Relaxed structures: Fm-3m PrN(100) on Fd-3m Si(100)

1 cell of PrN(100) on 1 of Si(100), with [01-1] along [011]; the film is strained by +4.4% and +4.4% in the plane and −2.2% along its normal. The learned potential PET-MAD placed the film on the substrate, for up to three pairs of terminations. DFT then relaxed up to 6 Å on each side of the interface, with the rest of the substrate held and the rest of the film rigid, and the same atoms of each slab alone.

The interface (2 H, 9 N, 9 Pr and 17 Si atoms), relaxed in r2SCAN+rVV10:
37
Lattice="3.8403 0 0 0 3.8403 0 0 0 60.48" pbc="T T F"
H 1.923 1.659 7.772
H 1.915 3.691 8.922
Si 1.92 2.223 9.146
Si 3.839 1.895 10.437
Si 0 3.818 11.793
Si 1.92 0.002 13.149
Si 1.92 1.92 14.504
Si 0 1.92 15.862
Si 0 0 17.219
Si 1.92 0 18.577
Si 1.92 1.92 19.935
Si 0 1.92 21.293
Si 0 0 22.65
Si 1.92 0 24.008
Si 1.92 1.92 25.366
Si 3.837 1.919 26.735
Si 3.795 3.839 28.102
Si 1.875 3.839 29.486
Si 2.273 1.919 30.798
N 1.88 1.919 32.506
Pr 0.134 3.839 32.45
N 0.158 3.838 34.888
Pr 1.954 1.919 34.984
N 1.983 1.919 37.502
Pr 0.063 3.839 37.502
Pr 1.983 1.919 40.045
N 0.063 3.839 40.045
N 1.983 1.919 42.588
Pr 0.063 3.839 42.588
Pr 1.983 1.919 45.131
N 0.063 3.839 45.131
N 1.983 1.919 47.674
Pr 0.063 3.839 47.674
Pr 1.987 1.95 50.24
N 0.057 0.005 50.305
N 1.98 1.644 52.637
Pr 0.063 0.09 52.73

The strained slab of Fm-3m PrN(100) alone (9 N and 9 Pr atoms), relaxed in r2SCAN+rVV10:
18
Lattice="3.8403 0 0 0 3.8403 0 0 0 33.6" pbc="T T F"
Pr 0.087 3.822 6.691
N 1.663 1.927 6.766
Pr 1.95 1.906 9.145
N 3.83 3.827 9.104
N 1.916 1.91 11.713
Pr 3.836 3.83 11.713
Pr 1.916 1.91 14.256
N 3.836 3.83 14.256
N 1.916 1.91 16.799
Pr 3.836 3.83 16.799
Pr 1.916 1.91 19.342
N 3.836 3.83 19.342
N 1.916 1.91 21.885
Pr 3.836 3.83 21.885
Pr 1.92 1.941 24.451
N 3.83 3.836 24.516
N 1.913 1.636 26.849
Pr 3.836 0.081 26.941
